Relaxed structures from a DFT study of these cases:
- the reaction O-[C4H12NSi]* + RuCp2 → O-Ru(C5H5)* + [C4H12NSi]C5H5 (RuCp2 = bis(cyclopentadienyl)ruthenium) at a full inhibitor layer of bis(dimethylamino)dimethylsilane (bound by SiMe2(NMe2)2 + H* → SiC4H12N* + C2H7N; 0.7 per nm²) on methylated amorphous SiO2 (a model of SiOCH), with 2.8 Si-CH3 and 1.4 OH per nm²
- the reaction O-H* + RuCp2 → O-Ru(C5H5)* + CpH (RuCp2 = bis(cyclopentadienyl)ruthenium) at a full inhibitor layer of bis(dimethylamino)dimethylsilane (bound by SiMe2(NMe2)2 + H* → SiC4H12N* + C2H7N; 0.7 per nm²) on methylated amorphous SiO2 (a model of SiOCH), with 2.8 Si-CH3 and 1.4 OH per nm²
- bis(cyclopentadienyl)ruthenium adsorbed on a full inhibitor layer of bis(dimethylamino)dimethylsilane (bound by SiMe2(NMe2)2 + H* → SiC4H12N* + C2H7N; 0.7 per nm²) on methylated amorphous SiO2 (a model of SiOCH), with 2.8 Si-CH3 and 1.4 OH per nm²

They can include metastable forms and reference structures, such as a clean host or a free molecule. Learned potentials proposed many of the starting structures, and made any amorphous part.

A slab (C8H31NO56Si30), relaxed in r2SCAN+rVV10 with the first 34 atoms held:
126
Lattice="12.0481 0 0 -0.1842 12.0409 0 0 0 27.5" pbc="T T F"
H 6.495 8.504 6
H 1.397 2.37 6.221
H 5.891 4.253 6.189
H 11.44 11.547 6.235
O 0.269 11.591 6.618
O 0.771 2.226 6.933
O 8.161 3.645 7.092
H 10.633 4.226 7.212
Si 6.606 3.958 7.436
Si 6.571 8.685 7.449
Si 0.771 0.764 7.654
O 7.192 10.182 7.743
H 2.94 4.14 7.884
Si 9.444 3.98 8.027
O 5.941 2.668 8.148
O 7.549 7.546 8.092
O 5.076 8.57 8.086
O 2.237 0.405 8.21
O 6.488 5.182 8.481
O 9.145 0.083 8.704
O 11.695 0.874 8.784
O 9.067 5.368 8.81
O 3.884 10.753 8.875
O 9.703 2.679 8.951
Si 7.654 6.183 8.968
Si 7.948 10.878 9
Si 3.326 0.06 9.347
Si 10.2 1.178 9.301
Si 4.285 9.267 9.312
O 8.806 9.659 9.647
O 2.968 8.441 9.835
O 6.863 11.426 10.101
O 5.329 9.28 10.562
O 2.308 11.819 10.685
Si 3.016 4.3 9.331
O 3.012 5.895 9.471
O 4.473 1.164 9.663
Si 5.367 2.515 9.67
O 4.383 3.746 9.989
O 1.801 3.603 10.151
O 7.301 6.467 10.514
Si 2.847 7.025 10.584
O 6.536 2.631 10.811
O 10.325 1.086 10.904
Si 9.202 9.483 11.214
O 1.406 6.79 11.295
O 11.728 3.258 11.542
O 10.679 10.029 11.483
O 4.132 7.035 11.587
Si 1.299 3.315 11.665
O 9.017 7.969 11.719
Si 7.093 11.47 11.714
Si 10.469 2.329 11.931
O 9.044 3.155 11.875
Si 7.67 7.094 11.949
Si 4.968 8.404 11.918
Si 7.58 2.414 12.037
Si 2.004 0.295 12.13
O 7.936 0.849 12.056
O 8.174 10.352 12.097
O 1.972 1.93 12.208
O 0.311 11.841 12.33
O 6.407 7.968 12.518
O 1.681 4.571 12.65
O 5.864 11.277 12.746
Si 1.153 6.119 12.759
Si 11.437 10.61 12.786
O 3.979 9.257 12.866
O 7.991 5.959 13.026
O 0.292 9.363 13.273
O 2.732 11.617 13.261
O 10.769 1.816 13.42
O 11.692 6.121 13.365
O 7.076 2.757 13.541
H 9.22 3.898 13.739
O 1.924 7.166 13.749
O 10.408 11.238 13.887
Si 3.353 10.282 13.958
Si 1.136 8.484 14.342
Si 5.963 11.254 14.411
Si 10.327 0.696 14.506
O 9.177 4.292 14.62
Si 8.492 5.778 14.566
H 7.054 9.119 14.704
H 8.273 10.385 14.725
O 8.772 0.994 14.816
O 6.22 0.734 14.939
Si 7.386 1.859 14.907
Si 11.28 6.505 14.933
O 9.69 6.832 14.937
O 2.277 9.484 14.881
O 4.527 10.723 14.949
H 2.336 1.414 15.078
H 1.258 2.809 15.109
C 7.267 10.131 15.05
H 6.227 5.447 15.429
O 0.046 7.875 15.371
C 1.753 2.063 15.734
C 7.09 6.045 15.721
H 6.796 7.096 15.69
O 11.17 0.872 15.846
H 11.347 4.222 15.838
H 0.821 5.089 16.133
C 11.781 5.183 16.108
H 7.236 10.135 16.142
H 2.454 2.596 16.382
C 7.269 2.765 16.498
H 6.356 3.358 16.557
Si 0.501 1.101 16.715
H 8.125 3.405 16.686
H 7.35 5.805 16.753
H 3.157 0.121 17.007
H 11.453 5.44 17.118
N 0.951 11.581 17.059
H 7.219 2.007 17.284
H 2.699 10.446 17.282
H 11.113 10.682 17.267
H 0.432 9.576 17.397
C 2.324 11.446 17.514
C 0.081 10.58 17.652
H 11.534 2.968 18.008
C 12.006 2.013 18.246
H 2.424 11.598 18.601
H 11.283 1.415 18.807
H 0.045 10.652 18.751
H 0.805 2.214 18.906

A slab (C18H41NO56RuSi30), relaxed in r2SCAN+rVV10 with the first 34 atoms held:
147
Lattice="12.0481 0 0 -0.1842 12.0409 0 0 0 27.5" pbc="T T F"
H 6.495 8.504 6
H 1.397 2.37 6.221
H 5.891 4.253 6.189
H 11.44 11.547 6.235
O 0.269 11.591 6.618
O 0.771 2.226 6.933
O 8.161 3.645 7.092
H 10.633 4.226 7.212
Si 6.606 3.958 7.436
Si 6.571 8.685 7.449
Si 0.771 0.764 7.654
O 7.192 10.182 7.743
H 2.94 4.14 7.884
Si 9.444 3.98 8.027
O 5.941 2.668 8.148
O 7.549 7.546 8.092
O 5.076 8.57 8.086
O 2.237 0.405 8.21
O 6.488 5.182 8.481
O 9.145 0.083 8.704
O 11.695 0.874 8.784
O 9.067 5.368 8.81
O 3.884 10.753 8.875
O 9.703 2.679 8.951
Si 7.654 6.183 8.968
Si 7.948 10.878 9
Si 3.326 0.06 9.347
Si 10.2 1.178 9.301
Si 4.285 9.267 9.312
O 8.806 9.659 9.647
O 2.968 8.441 9.835
O 6.863 11.426 10.101
O 5.329 9.28 10.562
O 2.308 11.819 10.685
Si 3.012 4.297 9.334
O 2.998 5.891 9.485
O 4.475 1.164 9.665
Si 5.371 2.517 9.674
O 4.383 3.747 9.989
O 1.799 3.594 10.151
O 7.29 6.467 10.51
Si 2.837 7.029 10.59
O 6.537 2.642 10.823
O 10.33 1.084 10.902
Si 9.199 9.476 11.212
O 1.399 6.805 11.313
O 10.687 9.998 11.458
O 11.728 3.252 11.553
O 4.121 7.043 11.597
Si 1.296 3.312 11.668
O 9.009 7.962 11.719
Si 7.101 11.476 11.714
O 9.059 3.152 11.892
Si 7.661 7.092 11.942
Si 4.965 8.407 11.918
O 7.955 0.852 12.027
Si 10.48 2.308 11.951
Si 7.594 2.413 12.04
Si 1.996 0.298 12.126
O 8.171 10.346 12.098
O 1.974 1.93 12.212
O 0.306 11.834 12.297
O 6.402 7.968 12.516
O 1.684 4.574 12.642
Si 1.152 6.114 12.769
Si 11.451 10.587 12.752
O 5.876 11.32 12.762
O 3.998 9.275 12.872
O 7.965 5.951 13.019
O 0.345 9.353 13.217
O 2.713 11.623 13.269
O 10.79 1.782 13.429
O 11.695 6.123 13.386
O 7.1 2.726 13.558
H 9.258 3.931 13.736
O 1.931 7.147 13.77
O 10.425 11.181 13.859
Si 3.354 10.295 13.956
Si 1.149 8.484 14.321
Si 5.961 11.266 14.426
Si 10.39 0.642 14.528
H 7.029 9.109 14.517
O 9.211 4.338 14.613
Si 8.491 5.802 14.552
O 8.796 0.902 14.756
H 8.245 10.342 14.827
Si 7.462 1.82 14.906
Si 11.254 6.55 14.932
O 9.664 6.897 14.895
O 2.288 9.479 14.874
O 6.263 0.726 15.014
C 7.213 10.058 15.023
O 4.511 10.767 14.955
H 2.738 2.16 15.184
H 0.999 2.425 15.201
H 2.111 3.787 15.447
O 0.027 7.926 15.35
H 6.24 5.446 15.459
C 1.939 2.733 15.666
C 7.101 6.059 15.728
H 6.79 7.106 15.69
O 11.268 0.795 15.829
H 11.463 4.269 15.841
H 1.158 11.526 15.831
H 7.07 9.903 16.095
C 11.681 5.277 16.187
C 7.521 2.739 16.497
H 0.687 5.343 16.462
H 6.784 3.535 16.562
H 4.427 3.096 16.698
H 8.51 3.164 16.657
H 7.387 5.834 16.757
C 1.213 11.566 16.909
H 8.256 11.726 16.928
H 3.272 0.5 17.073
H 11.094 5.455 17.093
H 9.439 9.308 17.181
H 7.305 2.021 17.292
Si 1.874 2.365 17.495
H 0.676 9.497 17.459
Ru 11.074 11.63 17.477
C 2.303 0.506 17.606
H 11.47 2.486 17.682
C 8.944 11.439 17.705
C 4.431 3.329 17.765
C 9.594 10.16 17.827
C 0.959 10.495 17.773
H 4.882 4.323 17.889
H 5.093 2.605 18.263
N 3.088 3.301 18.3
C 0.252 2.718 18.35
H 0.18 3.769 18.638
C 9.666 0.248 18.707
H 9.442 1.296 18.839
C 10.445 10.205 18.977
C 1.617 10.784 19.049
C 2.288 11.951 18.958
H 0.146 2.106 19.25
H 11.059 9.396 19.337
C 10.422 11.527 19.496
H 3.047 0.373 19.75
C 3.063 3.584 19.718
H 3.461 4.588 19.916
H 1.569 10.145 19.921
H 2.045 3.547 20.104
H 3.674 2.875 20.3
H 10.999 11.894 20.331

A slab (C9H24O56RuSi29), relaxed in r2SCAN+rVV10 with the first 34 atoms held:
119
Lattice="12.0481 0 0 -0.1842 12.0409 0 0 0 27.5" pbc="T T F"
H 6.495 8.504 6
H 1.397 2.37 6.221
H 5.891 4.253 6.189
H 11.44 11.547 6.235
O 0.269 11.591 6.618
O 0.771 2.226 6.933
O 8.161 3.645 7.092
H 10.633 4.226 7.212
Si 6.606 3.958 7.436
Si 6.571 8.685 7.449
Si 0.771 0.764 7.654
O 7.192 10.182 7.743
H 2.94 4.14 7.884
Si 9.444 3.98 8.027
O 5.941 2.668 8.148
O 7.549 7.546 8.092
O 5.076 8.57 8.086
O 2.237 0.405 8.21
O 6.488 5.182 8.481
O 9.145 0.083 8.704
O 11.695 0.874 8.784
O 9.067 5.368 8.81
O 3.884 10.753 8.875
O 9.703 2.679 8.951
Si 7.654 6.183 8.968
Si 7.948 10.878 9
Si 3.326 0.06 9.347
Si 10.2 1.178 9.301
Si 4.285 9.267 9.312
O 8.806 9.659 9.647
O 2.968 8.441 9.835
O 6.863 11.426 10.101
O 5.329 9.28 10.562
O 2.308 11.819 10.685
Si 3.017 4.297 9.331
O 3.013 5.893 9.469
O 4.474 1.164 9.662
Si 5.369 2.514 9.671
O 4.386 3.745 9.99
O 1.804 3.598 10.151
O 7.306 6.462 10.517
Si 2.848 7.024 10.579
O 6.537 2.627 10.813
O 10.324 1.086 10.903
Si 9.206 9.48 11.21
O 1.405 6.794 11.288
O 11.727 3.259 11.537
O 10.689 10.019 11.463
O 4.133 7.033 11.584
Si 1.297 3.314 11.666
O 9.02 7.967 11.719
Si 7.096 11.466 11.714
Si 10.47 2.329 11.932
O 9.042 3.154 11.874
Si 4.967 8.402 11.918
Si 7.581 2.411 12.04
Si 7.674 7.093 11.951
Si 2.005 0.295 12.133
O 7.934 0.845 12.062
O 8.178 10.348 12.095
O 1.968 1.929 12.213
O 0.316 11.83 12.328
O 6.407 7.965 12.516
O 1.683 4.576 12.642
Si 1.155 6.121 12.749
O 5.867 11.265 12.745
Si 11.428 10.607 12.773
O 3.975 9.249 12.87
O 8.004 5.97 13.039
O 0.267 9.355 13.286
O 2.738 11.617 13.26
O 10.77 1.819 13.419
O 11.694 6.128 13.355
O 7.078 2.753 13.544
O 1.926 7.172 13.739
H 9.22 3.888 13.755
O 10.375 11.236 13.844
Si 3.352 10.282 13.958
Si 1.132 8.482 14.339
Si 5.966 11.244 14.409
Si 10.342 0.691 14.506
O 9.176 4.29 14.633
Si 8.504 5.779 14.578
H 7.108 9.119 14.624
O 8.787 1.007 14.832
H 8.281 10.422 14.788
O 6.237 0.719 14.941
Si 7.394 1.855 14.91
Si 11.304 6.475 14.935
O 2.261 9.499 14.882
O 9.714 6.817 14.967
C 7.27 10.114 15.042
O 4.531 10.711 14.95
H 6.23 5.483 15.431
O 0.062 7.853 15.383
C 7.103 6.064 15.732
H 6.827 7.12 15.707
O 11.26 0.815 15.814
H 11.45 4.159 15.761
H 0.886 5.077 16.078
C 11.842 5.129 16.065
H 7.176 10.046 16.129
C 7.256 2.767 16.497
H 6.352 3.374 16.536
H 9.977 9.243 16.539
H 8.12 3.393 16.699
H 7.356 5.809 16.761
H 11.511 5.332 17.086
H 7.178 2.013 17.284
Ru 11.126 11.695 17.348
C 10.301 9.785 17.416
H 0.4 9.177 17.601
C 11.615 9.739 17.993
H 8.487 10.971 18.031
C 9.517 10.696 18.205
C 11.637 10.594 19.132
C 10.354 11.196 19.26
H 0.452 10.814 19.74
H 10.071 11.934 19.994
